Relaxed point defects in LiAlTe2 (Pna21)

Each is one defect in a periodic cell, named by the atoms that it adds and removes. Nearby atoms may have rearranged, and its site needn't be the most stable one. Unless it was free, the lattice is the bulk crystal's, which may come from another functional.

One Te vacancy (Al12Li12Te23, charge +2), relaxed in r2SCAN:
47
Lattice="-7.4903 0 7.1877 0 -8.9953 7.1877 7.4903 8.9953 7.1877" pbc="T T T"
Te 0.803 1.341 2.709
Li -0.664 -0.979 3.463
Al 0.602 -3.17 5.776
Te -0.503 -5.462 6.172
Te -0.688 -1.006 6.289
Te -4.302 1.048 6.253
Te 3.28 1.08 6.257
Te 3.024 5.69 6.428
Te -0.531 3.368 6.521
Al -3.206 -1.136 7.153
Li 4.415 3.415 7.194
Li 0.792 1.091 7.362
Te -3.24 -1.09 9.792
Te 4.154 -1.082 9.83
Te 4.376 3.271 9.935
Te 0.475 5.61 9.923
Te 4.216 7.883 9.891
Te -3.005 -5.806 10.006
Te -6.962 -3.499 10
Te -3.023 3.276 10.01
Te 0.689 1.25 10.082
Al -4.389 -7.94 10.815
Li -4.248 -3.462 10.773
Al -4.214 1.111 10.842
Al 6.845 3.235 10.758
Li 3.066 5.547 10.837
Li 3.366 -3.413 10.94
Li -0.76 -0.88 10.886
Al 3.195 1.129 10.854
Al -0.537 3.414 10.902
Al -0.803 -6.231 11.25
Te -4.372 -3.29 13.528
Te 3.316 1.072 13.475
Te -0.476 3.487 13.542
Te -0.683 -1.235 13.579
Te 3.082 5.667 13.623
Te -0.704 7.813 13.646
Li -6.89 -7.829 14.293
Li 0.701 1.098 14.32
Al -3.182 -1.106 14.391
Li 4.456 3.398 14.403
Al 0.593 5.7 14.431
Li -3.196 -5.648 14.452
Al 0.56 -3.333 14.495
Al 4.273 -1.149 14.454
Te 0.647 1.138 17.096
Li -0.749 -1.095 18.037

One Te vacancy (Al12Li12Te23, charge -2), relaxed in r2SCAN:
47
Lattice="-7.4903 0 7.1877 0 -8.9953 7.1877 7.4903 8.9953 7.1877" pbc="T T T"
Te 0.762 1.395 2.834
Li -0.618 -0.934 3.485
Te -0.717 -1.154 6.23
Te 3.311 1.012 6.236
Te -4.33 1.059 6.243
Te -0.431 -5.399 6.304
Te 2.986 5.697 6.262
Te -0.551 3.323 6.506
Li 4.386 3.409 7.139
Al -3.131 -1.078 7.155
Li 0.691 1.006 7.239
Al 0.588 -3.118 7.718
Te -7.031 -3.409 9.826
Te 4.115 -1.186 9.823
Te -3.131 -1.09 9.805
Te 4.219 7.956 9.821
Te 4.452 3.229 9.946
Te 0.556 5.537 9.928
Te -3.106 3.327 10.02
Te -2.859 -5.648 10.064
Te 0.629 1.085 10.057
Li 2.297 -3.532 10.434
Li -0.449 -1.816 10.555
Li -4.393 -3.425 10.723
Al -4.224 -7.756 10.793
Al -4.268 1.089 10.775
Al 3.167 1.081 10.779
Al -0.582 3.331 10.793
Li 3.168 5.562 10.833
Al 6.949 3.384 10.897
Al -0.2 -5.084 11.019
Te 3.293 1.069 13.425
Te -0.479 3.426 13.44
Te -4.479 -3.262 13.501
Te -0.646 -1.315 13.519
Te 3.08 5.711 13.595
Te -0.713 7.791 13.562
Al -3.157 -1.221 14.343
Li -6.918 -7.794 14.443
Li -3.182 -5.556 14.399
Al 4.254 -1.18 14.371
Li 0.672 1.045 14.358
Al 0.569 5.641 14.391
Al 0.536 -3.472 14.479
Li 4.511 3.409 14.483
Te 0.725 1.252 17.163
Li -0.721 -1.109 17.949

One Te vacancy (Al12Li12Te23, charge +1, atomic moments summing to 0.4 μB), relaxed in r2SCAN:
47
Lattice="-7.4903 0 7.1877 0 -8.9953 7.1877 7.4903 8.9953 7.1877" pbc="T T T"
Te 0.835 1.4 2.661
Li -0.621 -0.874 3.436
Al 0.615 -3.179 5.81
Te -0.502 -5.472 6.16
Te -4.287 1.081 6.223
Te 3.269 1.062 6.235
Te -0.653 -0.999 6.265
Te 3.034 5.713 6.43
Te -0.517 3.401 6.517
Al -3.178 -1.096 7.132
Li 4.407 3.407 7.164
Li 0.773 1.167 7.357
Te -3.186 -1.092 9.773
Te 4.131 -1.1 9.829
Te 4.368 3.273 9.921
Te 0.508 5.626 9.94
Te 4.228 7.932 9.88
Te -3.015 -5.753 9.969
Te -6.996 -3.481 9.995
Te -3.019 3.275 10.044
Te 0.687 1.251 10.09
Al 6.842 3.235 10.746
Al -4.365 -7.847 10.764
Li -4.262 -3.454 10.75
Al -4.256 1.088 10.801
Al 3.192 1.126 10.846
Li 3.098 5.587 10.829
Li 3.283 -3.444 10.926
Li -0.736 -0.889 10.922
Al -0.531 3.434 10.896
Al -1.107 -6.83 11.459
Te -4.351 -3.308 13.518
Te 3.321 1.077 13.466
Te -0.461 3.505 13.546
Te -0.671 -1.208 13.617
Te 3.101 5.699 13.615
Te -0.69 7.825 13.634
Li -6.852 -7.837 14.331
Al -3.186 -1.108 14.381
Li 0.707 1.122 14.352
Li 4.445 3.404 14.415
Al 0.612 5.719 14.439
Li -3.116 -5.661 14.489
Al 0.553 -3.352 14.494
Al 4.291 -1.14 14.453
Te 0.623 1.121 17.115
Li -0.765 -1.116 18.032

One Li vacancy (Al12Li11Te24, charge -1), relaxed in r2SCAN:
47
Lattice="-7.4903 0 7.1877 0 -8.9953 7.1877 7.4903 8.9953 7.1877" pbc="T T T"
Te 0.702 1.241 2.683
Li -0.641 -1.045 3.572
Te 3.251 1.062 6.249
Te -0.37 -5.647 6.281
Te -4.397 1.005 6.266
Te -0.514 3.438 6.258
Te -0.701 -1.199 6.369
Te 3.055 5.707 6.382
Al 0.517 -3.382 7.187
Al -3.216 -1.106 7.182
Li 0.656 1.099 7.193
Li 4.415 3.401 7.208
Te 0.477 -3.434 9.837
Te -3.261 -1.05 9.834
Te -7.007 -3.433 9.856
Te 4.246 -1.057 9.855
Te 0.49 5.566 9.861
Te 4.226 7.923 9.858
Te -3.05 -5.726 9.988
Te 0.694 1.21 9.985
Te -3.056 3.282 9.962
Te 4.447 3.291 9.992
Al -0.536 -5.668 10.798
Li -4.404 -3.408 10.783
Li 3.071 -3.41 10.783
Li -0.68 -1.108 10.785
Al -4.354 1.134 10.791
Al 3.199 1.14 10.823
Al -0.568 3.362 10.812
Li 3.089 5.589 10.827
Al -4.307 -7.874 10.852
Al 6.953 3.367 10.863
Te 3.265 1.05 13.45
Te -0.485 3.45 13.442
Te -4.445 -3.281 13.575
Te -0.692 -1.205 13.573
Te 3.071 5.674 13.6
Te -0.635 7.873 13.652
Li -3.149 -5.678 14.346
Al 0.553 -3.366 14.411
Al -3.197 -1.137 14.403
Al 4.357 -1.147 14.406
Li 0.674 1.107 14.387
Li 4.514 3.379 14.376
Al 0.548 5.677 14.401
Te 0.691 1.222 17.142
Li -0.648 -1.074 18.064

One Al vacancy (Al11Li12Te24, charge -3), relaxed in r2SCAN:
47
Lattice="-7.4903 0 7.1877 0 -8.9953 7.1877 7.4903 8.9953 7.1877" pbc="T T T"
Te 0.658 1.199 2.851
Li -0.643 -1.116 3.782
Te -0.408 -5.47 6.191
Te -4.392 1.106 6.269
Te 3.301 1.055 6.254
Te -0.505 3.386 6.362
Te 3.072 5.715 6.38
Te -0.713 -1.243 6.455
Li 0.502 -7.769 7.213
Al -3.103 -1.006 7.152
Li 0.634 0.963 7.153
Li 4.418 3.386 7.165
Te -7.029 -3.496 9.847
Te 0.463 -3.547 9.773
Te 4.269 -1.055 9.819
Te -3.286 -1.028 9.821
Te 4.418 3.267 9.927
Te 0.519 5.536 9.853
Te 4.248 7.957 9.873
Te -3.038 -5.71 10.01
Te 0.671 1.152 10
Te -3.071 3.305 9.974
Li 2.942 -3.372 10.732
Li -0.659 -1.314 10.75
Al -4.328 -7.82 10.835
Al -4.326 1.132 10.814
Al 3.194 1.114 10.781
Al -0.571 3.327 10.785
Li 3.12 5.582 10.836
Al -0.505 -5.559 10.897
Li -4.395 -3.385 10.934
Al 6.907 3.269 10.901
Te 3.297 1.089 13.43
Te -0.472 3.453 13.423
Te -4.508 -3.218 13.631
Te -0.6 -1.183 13.563
Te 3.066 5.765 13.593
Te -0.695 7.794 13.587
Li -3.178 -5.464 14.305
Al -3.155 -1.237 14.307
Li 0.712 1.119 14.344
Al 0.554 -3.381 14.387
Al 4.3 -1.121 14.427
Li 4.594 3.465 14.369
Al 0.592 5.652 14.438
Te 0.694 1.169 17.084
Li -0.655 -1.1 17.988

One Al vacancy (Al11Li12Te24, charge -2, atomic moments summing to 0.6 μB), relaxed in r2SCAN:
47
Lattice="-7.4903 0 7.1877 0 -8.9953 7.1877 7.4903 8.9953 7.1877" pbc="T T T"
Te 0.65 1.197 2.862
Li -0.632 -1.162 3.682
Te -0.301 -5.439 6.173
Te -4.3 1.062 6.27
Te 3.284 1.1 6.26
Te -0.686 -1.218 6.408
Te -0.564 3.416 6.351
Te 3.045 5.718 6.369
Li -2.83 -5.577 7.196
Al -3.129 -1.114 7.216
Li 0.663 1.034 7.205
Li 4.422 3.422 7.188
Te 0.442 -3.547 9.698
Te -7.025 -3.508 9.817
Te 4.258 -1.047 9.838
Te -3.265 -1.044 9.863
Te 0.513 5.533 9.859
Te 4.254 7.946 9.862
Te -3.053 -5.697 10.017
Te 0.672 1.158 10.015
Te -3.086 3.313 9.976
Te 4.428 3.276 9.955
Li 2.92 -3.352 10.737
Al -4.313 -7.837 10.819
Li -0.622 -1.3 10.766
Al -4.329 1.141 10.815
Al 3.194 1.13 10.804
Al -0.582 3.332 10.789
Li 3.116 5.586 10.825
Al -0.523 -5.546 10.884
Li -4.443 -3.384 10.891
Al 6.927 3.261 10.873
Te 3.309 1.095 13.448
Te -0.482 3.44 13.423
Te -4.557 -3.154 13.616
Te -0.649 -1.198 13.568
Te 3.089 5.703 13.594
Te -0.687 7.786 13.574
Li -3.234 -5.464 14.348
Li 0.707 1.103 14.337
Li -6.963 -7.805 14.422
Al 0.538 -3.378 14.403
Al -3.184 -1.162 14.353
Al 4.301 -1.132 14.413
Al 0.589 5.634 14.41
Te 0.705 1.152 17.09
Li -0.655 -1.11 17.984

One interstitial Te atom (Al12Li12Te25, charge -2), relaxed in r2SCAN:
49
Lattice="-7.4903 0 7.1877 0 -8.9953 7.1877 7.4903 8.9953 7.1877" pbc="T T T"
Te 0.397 1.659 3.238
Li -0.548 -0.974 3.439
Te 3.188 0.981 6.119
Te -4.117 1.055 6.164
Te -0.474 -5.609 6.297
Te -0.837 -1.276 6.263
Te 2.988 5.685 6.399
Li 0.468 1.173 6.66
Al 0.52 -3.295 7.144
Li 4.367 3.307 7.1
Al -3.255 -1.177 7.557
Te -5.514 -0.771 8.964
Te 0.781 1.27 9.725
Te -7.158 -3.634 9.847
Te 0.648 -3.403 9.775
Te 4.201 -1.128 9.831
Te 4.276 8.026 9.765
Te -3.294 -5.422 9.931
Te 4.47 3.214 9.912
Te -3.058 3.125 9.974
Te 0.578 5.536 9.967
Te -2.28 -1.097 10.11
Li -4.478 -2.894 10.598
Al -4.152 0.736 10.632
Al 3.177 1.121 10.72
Al -0.549 3.283 10.746
Al -4.213 -7.74 10.784
Li 3.151 -3.581 10.802
Li 3.238 5.612 10.788
Al -0.862 -5.235 10.921
Al 6.917 3.178 10.851
Li 0.143 -1.034 11.066
Te -4.475 -3.241 13.446
Te 3.225 1.038 13.359
Te -0.52 3.4 13.384
Te 3.072 5.674 13.54
Te -0.738 7.742 13.491
Te -0.736 -5.261 13.572
Te -0.645 -1.059 13.748
Al 4.29 -1.156 14.34
Li -3.3 -5.551 14.434
Al -3.228 -1.128 14.373
Li 4.403 3.397 14.357
Al 0.566 5.6 14.399
Al 0.523 -3.247 14.546
Li 0.706 1.218 14.482
Li -6.801 -7.877 14.705
Te 0.731 1.081 17.215
Li -0.7 -1.178 17.946

One interstitial Al atom (Al13Li12Te24, charge +3), relaxed in r2SCAN:
49
Lattice="-7.4903 0 7.1877 0 -8.9953 7.1877 7.4903 8.9953 7.1877" pbc="T T T"
Te 0.657 1.145 2.78
Li -0.742 -1.101 3.594
Te 3.427 1.16 6.229
Te -0.581 -5.419 6.3
Te -4.165 1.044 6.317
Te -0.597 3.344 6.34
Te 3.019 5.652 6.383
Te -0.817 -1.08 6.493
Al -3.403 -1.33 7.107
Li 0.945 1.201 7.148
Al 0.521 -3.313 7.339
Li 4.418 3.499 7.282
Al -1.788 1.083 8.169
Te -3.082 -0.907 9.729
Te -2.922 3.079 9.736
Te -7.04 -3.389 9.849
Te 4.246 -1.077 9.829
Te 4.181 7.926 9.838
Te 0.476 5.548 9.924
Te -3.039 -5.689 9.992
Te 0.562 -3.504 9.95
Te 0.593 1.161 9.975
Te 4.426 3.287 9.997
Li -4.459 -3.456 10.716
Al -4.267 -7.846 10.777
Al -0.57 -5.713 10.823
Li 3.125 -3.343 10.824
Al -4.397 1.116 10.844
Al 3.258 1.106 10.793
Li 3.08 5.575 10.768
Al -0.498 3.375 10.913
Al 6.923 3.417 10.856
Li -0.538 -1.218 10.952
Te -4.6 -3.056 13.443
Te 3.122 1.014 13.404
Te -0.543 3.386 13.499
Te 2.923 5.548 13.538
Te -0.683 -1.295 13.636
Te -0.75 7.814 13.568
Li -3.28 -5.281 14.143
Li -6.915 -7.809 14.356
Al -3.167 -1.101 14.408
Al 4.238 -1.148 14.381
Li 4.342 3.288 14.4
Al 0.425 5.645 14.41
Al 0.562 -3.425 14.505
Li 0.606 1.044 14.537
Te 0.691 1.235 17.327
Li -0.672 -1.086 18.008

Te in place of one Li atom (Al12Li11Te25, charge +1), relaxed in r2SCAN:
48
Lattice="-7.4903 0 7.1877 0 -8.9953 7.1877 7.4903 8.9953 7.1877" pbc="T T T"
Te 0.658 1.186 3.106
Li -0.763 -1.211 3.679
Te -0.366 -5.465 6.233
Te -4.063 1.135 6.196
Te -0.588 3.447 6.216
Te 3.275 1.133 6.321
Te -0.701 -1.099 6.408
Te 2.988 5.68 6.354
Al 0.549 -3.257 7.173
Li 0.668 1.178 7.206
Li 4.451 3.463 7.227
Al -3.179 -1.143 7.257
Te -6.574 0.277 7.539
Te -6.982 -3.387 9.821
Te 0.502 -3.393 9.816
Te 0.475 5.529 9.831
Te 4.203 7.955 9.817
Te -3.096 -5.657 9.886
Te -3.227 -1.056 9.883
Te 4.228 -1.045 9.87
Te 0.707 1.201 9.959
Te -3.061 3.293 9.994
Te 4.436 3.331 9.978
Al -4.339 -7.812 10.701
Li 3.055 5.595 10.749
Al -0.645 -5.505 10.772
Li -4.419 -3.376 10.814
Li 3.073 -3.391 10.774
Li -0.63 -1.077 10.825
Al 3.201 1.169 10.8
Al -0.546 3.327 10.811
Al 6.921 3.452 10.841
Al -4.198 1.132 10.899
Te 3.325 1.117 13.435
Te -0.473 3.304 13.443
Te -0.885 7.415 13.394
Te 3.063 5.74 13.52
Te -4.436 -3.174 13.555
Te -0.672 -1.175 13.593
Li 4.541 3.47 14.286
Li -3.157 -5.42 14.446
Al 0.494 -3.376 14.39
Al -3.165 -1.074 14.434
Al 4.148 -1.146 14.391
Li 0.753 1.056 14.416
Al 0.604 5.47 14.407
Te 0.653 1.264 17.184
Li -0.642 -1.076 17.798

Te in place of one Li atom (Al12Li11Te25, charge +3), relaxed in r2SCAN:
48
Lattice="-7.4903 0 7.1877 0 -8.9953 7.1877 7.4903 8.9953 7.1877" pbc="T T T"
Te 0.714 1.246 2.587
Li -0.661 -1.131 3.443
Te -0.42 3.378 6.13
Te -0.755 -1.327 6.245
Te 3.139 1.029 6.161
Te -0.659 -5.23 6.335
Te -3.771 1.138 6.341
Te 3.051 5.673 6.418
Li 0.59 1.02 7.179
Li 4.348 3.333 7.173
Al -3.149 -1.28 7.305
Al 0.738 -3.184 7.365
Te -6.935 -3.456 9.847
Te 4.184 -1.051 9.831
Te 0.485 5.478 9.822
Te -3.065 -5.639 9.926
Te 0.58 -3.326 9.94
Te -3.196 -1.132 9.889
Te 0.683 1.178 9.932
Te 4.21 7.937 9.877
Te -3.027 3.313 10
Te 4.423 3.261 9.974
Al -0.568 -5.519 10.703
Al -4.186 1.12 10.735
Li 3.055 5.558 10.693
Li -4.398 -3.397 10.845
Al 3.143 1.115 10.82
Al -0.531 3.295 10.819
Al 6.851 3.47 10.833
Al -4.112 -7.813 10.862
Li 3.172 -3.397 10.861
Li -0.626 -1.03 10.91
Te 3.194 1.079 13.465
Te -0.53 3.347 13.47
Te 2.972 5.759 13.468
Te -0.879 7.544 13.491
Te -4.369 -3.268 13.563
Te -0.659 -1.172 13.653
Te -6.812 -7.869 13.904
Al 0.541 -3.391 14.383
Al -3.177 -1.076 14.391
Li 4.166 3.435 14.396
Al 0.569 5.481 14.434
Li -2.891 -5.361 14.499
Al 4.123 -1.12 14.452
Li 0.646 1.058 14.611
Li -0.748 -1.258 17.828
Te 0.711 1.193 17.827

Te in place of one Li atom (Al12Li11Te25, charge -1), loosely relaxed in r2SCAN:
48
Lattice="-7.4903 0 7.1877 0 -8.9953 7.1877 7.4903 8.9953 7.1877" pbc="T T T"
Te 0.565 1.077 3.013
Li -1.005 -1.097 3.805
Te -3.268 1.348 5.378
Te -0.29 -5.656 6.243
Te 2.983 5.626 6.293
Te 3.158 1.088 6.398
Te -0.908 -1.268 6.609
Li 0.485 1.126 7.168
Al 0.45 -3.385 7.299
Te -5.046 0.724 7.321
Li 4.342 3.415 7.281
Al -3.398 -1.264 7.642
Te -2.962 -5.528 9.573
Te 4.072 7.95 9.596
Te 0.542 -3.489 9.925
Te -7.102 -3.317 9.868
Te 4.246 -1.026 9.9
Te 0.437 5.552 9.877
Te 0.65 1.222 9.97
Te -3.094 3.153 10.01
Te 4.384 3.384 10.054
Te -3.223 -1.235 10.263
Li 3.142 -3.465 10.73
Al -0.61 -5.648 10.835
Al 3.149 1.18 10.787
Al -0.616 3.349 10.839
Al 6.916 3.467 10.849
Li -4.523 -3.574 10.901
Li -0.572 -1.134 10.893
Li 3.011 5.706 10.855
Al -4.377 1.027 10.952
Te 3.204 1.026 13.389
Te -0.618 -5.42 13.489
Te -0.584 3.456 13.464
Te 2.98 5.662 13.633
Te -0.706 7.838 13.563
Te -4.526 -3.238 13.667
Te -0.705 -1.132 13.655
Li 4.549 3.37 14.012
Al 4.286 -1.232 14.206
Li -3.315 -5.622 14.428
Al 0.544 -3.302 14.428
Li 0.639 1.17 14.354
Al 0.466 5.671 14.4
Al -3.224 -1.107 14.463
Te 0.59 1.302 17.094
Al 3.165 1.322 17.433
Li -0.629 -1.067 18.019

Te in place of one Li atom (Al12Li11Te25, charge -2, atomic moments summing to 0.6 μB), loosely relaxed in r2SCAN:
48
Lattice="-7.4903 0 7.1877 0 -8.9953 7.1877 7.4903 8.9953 7.1877" pbc="T T T"
Te 0.392 1.093 3.122
Li -1.161 -1.03 3.913
Te -3.014 1.195 5.302
Te -0.329 -5.69 6.237
Te 3.181 1.032 6.177
Te 2.993 5.639 6.285
Te -0.66 3.616 6.436
Te -0.791 -1.334 6.671
Li 0.561 1.139 7.069
Li 4.345 3.336 7.16
Al 0.485 -3.48 7.39
Al -3.279 -1.259 7.66
Te -4.952 0.711 7.714
Te 4.024 7.989 9.514
Te -3.116 -5.424 9.585
Te 4.193 -1.018 9.838
Te -7.159 -3.254 9.866
Te 0.644 1.25 9.926
Te 0.491 5.594 9.913
Te 0.476 -3.641 10.001
Te 4.398 3.385 9.965
Te -3.066 3.239 10.053
Al -4.296 -7.635 10.313
Te -3.118 -1.319 10.29
Al -4.417 0.976 10.567
Li 3.069 -3.447 10.724
Al 3.141 1.206 10.728
Al -0.589 3.385 10.842
Al 6.915 3.486 10.835
Li 3.079 5.731 10.812
Li -0.466 -1.184 10.897
Al -0.882 -5.744 11.005
Li -4.617 -3.494 10.957
Te 3.214 1.056 13.329
Te -0.52 3.488 13.472
Te -0.679 7.888 13.523
Te 3.001 5.75 13.584
Te -4.497 -3.335 13.722
Te -0.69 -1.111 13.672
Li 4.509 3.436 14.033
Al 4.305 -1.199 14.147
Al -3.256 -1.107 14.386
Li 0.669 1.184 14.384
Al 0.495 5.734 14.397
Li -3.338 -5.82 14.471
Al 0.56 -3.269 14.462
Te 0.604 1.312 17.126
Li -0.683 -1.055 17.973

Te in place of one Al atom (Al11Li12Te25, charge +3), relaxed in r2SCAN:
48
Lattice="-7.4903 0 7.1877 0 -8.9953 7.1877 7.4903 8.9953 7.1877" pbc="T T T"
Te 0.705 1.19 2.783
Li -0.788 -1.052 3.446
Te -3.786 0.976 6.05
Te -0.332 -5.642 6.216
Te -1.358 -0.485 6.2
Te 3.077 0.977 6.333
Te 3.037 5.694 6.333
Te 0.688 -3.221 7.184
Li 4.31 3.349 7.194
Li 0.54 1.345 7.299
Al -3.503 -1.356 7.44
Te 4.174 7.866 9.714
Te -3.051 -5.664 9.893
Te -7.004 -3.374 9.884
Te 4.235 -1.061 9.897
Te 0.463 5.527 9.857
Te 0.598 -3.425 9.995
Te -3.324 -1.152 9.994
Te 0.712 1.208 10.003
Te 4.426 3.324 9.981
Te -3.041 3.187 10.055
Al -4.249 -7.882 10.545
Al 6.928 3.405 10.678
Al -0.586 -5.697 10.771
Li -4.466 -3.495 10.843
Li 3.284 -3.46 10.809
Li -0.687 -0.994 10.801
Al 3.208 1.158 10.819
Li 3.035 5.59 10.765
Al -4.327 1.098 10.914
Al -0.537 3.327 10.871
Te -0.555 -5.375 13.372
Te 3.334 1.092 13.432
Te -0.576 3.376 13.503
Te 2.967 5.585 13.548
Te -0.655 7.742 13.526
Te -4.096 -3.396 13.644
Te -0.648 -1.118 13.571
Al 4.318 -1.156 14.29
Li 4.479 3.397 14.34
Al 0.586 -3.269 14.436
Li 0.758 1.154 14.444
Al 0.472 5.562 14.421
Li -6.817 -8.063 14.472
Al -3.087 -1.028 14.499
Li -2.961 -5.72 14.59
Te 0.672 1.18 17.291
Li -0.675 -1.181 17.967

Li in place of one Te atom (Al12Li13Te23, charge +1), relaxed in r2SCAN:
48
Lattice="-7.4903 0 7.1877 0 -8.9953 7.1877 7.4903 8.9953 7.1877" pbc="T T T"
Li -0.333 -0.96 3.491
Li -1.912 -3.294 4.791
Te -0.482 -5.393 6.197
Te 3.169 1.225 6.227
Te -0.384 3.495 6.214
Te -4.1 1.233 6.257
Te -0.716 -1.159 6.392
Te 3.072 5.817 6.386
Li 4.378 3.508 7.217
Al 0.691 -3.257 7.256
Al -3.247 -0.98 7.322
Li 0.674 1.211 7.326
Te -6.775 -3.449 9.84
Te 4.289 -0.841 9.79
Te 0.427 5.627 9.832
Te 0.476 -3.361 9.856
Te -3.638 -0.694 9.888
Te 4.46 7.908 9.899
Te -2.491 -5.855 9.971
Te 4.526 3.43 10.033
Te -3.118 3.523 9.961
Te 0.673 1.288 10.069
Li -4.037 -3.433 10.705
Li 2.939 5.711 10.734
Al -3.977 -7.802 10.827
Al 0.185 -5.866 10.799
Li 3.096 -3.121 10.767
Li -0.902 -0.972 10.778
Al -4.812 1.653 10.802
Al -0.633 3.433 10.825
Al 3.193 1.265 10.861
Li -6.767 -7.871 13.11
Te -4.369 -3.143 13.498
Te -0.669 -1.116 13.541
Te 3.326 1.146 13.501
Te -0.498 3.469 13.469
Te 3.116 5.799 13.597
Te -0.642 7.811 13.595
Al -3.179 -0.949 14.329
Li -2.969 -5.394 14.38
Al 0.566 -3.29 14.387
Al 4.353 -1.083 14.42
Li 0.71 1.13 14.398
Al 0.583 5.645 14.381
Li 4.461 3.447 14.491
Te 0.918 1.201 17.243
Al -0.403 3.358 17.923
Li -0.668 -1.057 17.979

Li in place of one Te atom (Al12Li13Te23, charge +3), relaxed in r2SCAN:
48
Lattice="-7.4903 0 7.1877 0 -8.9953 7.1877 7.4903 8.9953 7.1877" pbc="T T T"
Te 0.732 1.34 2.756
Li -0.673 -0.946 3.615
Al 0.551 -3.259 5.576
Te -0.478 -5.53 6.194
Te -4.315 1.011 6.294
Te 3.217 1.055 6.313
Te -0.639 -1.155 6.534
Te -0.688 3.436 6.503
Te 2.985 5.639 6.494
Al -3.248 -1.165 7.231
Li 0.687 1.232 7.278
Li 4.372 3.37 7.27
Li 1.565 -1.912 8.322
Te 3.915 -1.264 9.815
Te -3.336 -1.091 9.861
Te -3.092 -5.824 9.983
Te -7.103 -3.523 9.986
Te 0.664 1.149 10.038
Te 4.322 3.171 9.994
Te 0.405 5.553 9.95
Te 4.222 7.849 9.987
Te -3.089 3.295 10.076
Li -4.363 -3.499 10.704
Al 6.792 3.162 10.797
Al -0.573 3.296 10.849
Al -4.408 -7.97 10.86
Al 3.155 1.027 10.898
Al -4.288 1.133 10.891
Li 3.025 5.495 10.867
Li -0.927 -0.781 11.043
Al -0.881 -6.177 11.225
Te -4.427 -3.291 13.525
Te 3.296 0.999 13.508
Te -0.537 3.449 13.505
Te -0.821 7.719 13.553
Te -0.649 -1.191 13.679
Te 3.07 5.63 13.665
Li -6.923 -7.965 14.316
Al -3.142 -1.104 14.381
Li 0.713 1.153 14.365
Li 4.451 3.333 14.371
Al 0.559 5.663 14.355
Li -3.322 -5.655 14.529
Al 0.526 -3.363 14.516
Al 4.208 -1.221 14.554
Te 0.64 1.12 17.104
Li -0.818 -1.064 17.895
Li -2.754 -3.358 18.74

Li in place of one Te atom (Al12Li13Te23, charge -1), relaxed in r2SCAN:
48
Lattice="-7.4903 0 7.1877 0 -8.9953 7.1877 7.4903 8.9953 7.1877" pbc="T T T"
Te 0.751 1.297 2.77
Li -0.618 -1.048 3.392
Te -0.656 -1.187 6.118
Te 3.493 0.924 6.13
Te -0.442 -5.477 6.243
Te -4.287 1.018 6.218
Te 3.064 5.632 6.258
Te -0.468 3.224 6.466
Al -3.059 -1.121 7.056
Li 4.461 3.366 7.118
Li 0.794 0.918 7.156
Al 0.495 -3.213 7.611
Te -3.089 -1.177 9.742
Te -6.976 -3.477 9.796
Te 4.108 -1.241 9.842
Te 4.227 7.907 9.796
Te 4.468 3.163 9.904
Te 0.585 5.56 9.879
Te 0.674 1.123 9.994
Te -3.06 3.236 9.982
Te -2.805 -5.688 10.051
Li -0.467 -2.547 10.158
Li 2.52 -3.635 10.601
Al -4.297 1.003 10.67
Al -0.519 3.369 10.748
Al -4.183 -7.795 10.768
Li -4.368 -3.516 10.79
Al 3.204 1.04 10.801
Al 6.967 3.327 10.842
Li 3.2 5.508 10.802
Al -0.129 -5.238 10.989
Li -1.474 0.287 11.599
Te 3.304 1.017 13.427
Te -0.415 3.381 13.393
Te -0.671 7.735 13.535
Te -4.492 -3.37 13.561
Te -0.629 -1.411 13.587
Te 3.137 5.665 13.559
Li -6.881 -7.851 14.359
Li -3.098 -5.634 14.365
Al 0.631 -3.582 14.442
Al -3.155 -1.345 14.387
Al 4.308 -1.217 14.358
Li 0.706 0.991 14.392
Al 0.632 5.601 14.369
Li 4.524 3.364 14.468
Te 0.764 1.202 17.149
Li -0.705 -1.118 17.932

Li in place of one Te atom (Al12Li13Te23, charge +2, atomic moments summing to 0.3 μB), relaxed in r2SCAN:
48
Lattice="-7.4903 0 7.1877 0 -8.9953 7.1877 7.4903 8.9953 7.1877" pbc="T T T"
Li -0.438 -0.802 3.337
Li -1.864 -3.22 4.705
Te -0.515 -5.354 6.213
Te -0.446 3.546 6.207
Te -0.643 -1.116 6.251
Te -4.15 1.216 6.288
Te 3.3 1.153 6.282
Te 3.089 5.786 6.41
Al 0.666 -3.224 7.236
Al -3.139 -0.999 7.17
Li 0.661 1.245 7.179
Li 4.468 3.529 7.223
Te -6.905 -3.387 9.841
Te 0.467 -3.324 9.833
Te -3.285 -1.042 9.814
Te 0.434 5.694 9.823
Te -3.004 -5.641 9.935
Te 4.247 -0.947 9.89
Te 4.358 7.987 9.901
Te 0.732 1.318 9.958
Te -3.019 3.427 9.969
Te 4.498 3.41 10.012
Al -0.477 -5.618 10.747
Li 2.946 5.707 10.699
Al -4.163 -7.776 10.845
Li 3.034 -3.264 10.835
Li -0.629 -0.98 10.817
Al -0.484 3.469 10.808
Li -4.333 -3.408 10.869
Al 3.212 1.24 10.86
Al -3.655 1.184 10.977
Li -6.829 -7.835 13.105
Te -0.429 3.494 13.444
Te 3.293 1.142 13.488
Te 3.115 5.823 13.546
Te -4.351 -3.183 13.597
Te -0.64 -1.082 13.574
Te -0.653 7.863 13.682
Li -2.986 -5.464 14.377
Al 0.578 -3.262 14.377
Al 4.317 -1.07 14.426
Li 0.717 1.164 14.45
Li 4.398 3.474 14.399
Al 0.594 5.69 14.381
Al -3.107 -1.046 14.459
Te 0.765 1.18 17.277
Al -0.456 3.38 17.942
Li -0.727 -1.084 18.098
